Orthorhombic NbCrMo4 from first principles

NbCrMo4 was built from NbWMo4 (Cmmm; itself a constructed crystal) by replacing W by Cr.

How was it computed?
The geometry is from r2SCAN (500 eV cutoff) under symmetry constraints. Values from the hybrid HSE06, PBEsol and the machine-learned potential SevenNet-0 follow a separate relaxation.

Computing times, on virtual CPUs of a shared AMD EPYC server
Method | k-points | One run
r2SCAN | 10×10×9 | 61 s on 1 CPU
PBEsol | 10×10×9 | 44 s on 1 CPU
r2SCAN (second run) | 10×10×9 | 39 s on 1 CPU
HSE06 | 8×8×7 | 35 s on 6 CPUs
SevenNet-0 | n/a | under 1 s on 1 CPU
One run is the wall time to compute the 6-atom cell from scratch, at fixed geometry with those k-points, plus any analysis of its bands, orbitals and charges, which differs between methods.

The properties listed below are for a state with no moment on Cr. HSE06 tends to make a metal's bands too wide and its moments too large, so a GGA is often nearer to measurement. The density of states is a broadened average over interpolated bands, and can be 20% or more from the value at the Fermi level itself.

Where are the atoms?
The crystal is orthorhombic, Cmmm (No. 65), with a = 4.421 Å, b = 9.391 Å, c = 4.424 Å. Its sites are Nb 2a (0, 0, 0); Mo 4i (0, 0.333, 0), 4j (0, 0.167, 1/2); Cr 2c (0, 1/2, 1/2).

What does the calculation predict?
Property | r2SCAN | HSE06 | PBEsol | SevenNet-0
Formation energy (eV/atom) | 0.056 | 0.194 | 0.007 | −0.020
Volume per atom (Å³) | 15.31 | 15.09 | 15.00 | 15.75
Bulk modulus (GPa) | 250 | 263 | 257 | 210
Density of states at E_F (states/eV per atom) | 0.54 | 0.45 | 0.57 | n/a
Shear modulus (GPa) | 111 | 119 | 114 | 33
Debye temperature from elasticity (K) | 457 | 471 | 461 | 255
Highest phonon at Γ (cm⁻¹) | n/a | 298 | 279 | 209

It has no band gap in r2SCAN, and the states at the Fermi level are mainly Mo d and Cr d. It has none in HSE06 either.

What is known of its stability?
At 0 K, PBEsol finds no imaginary vibration at the zone centre. In r2SCAN it is unstable against its elements.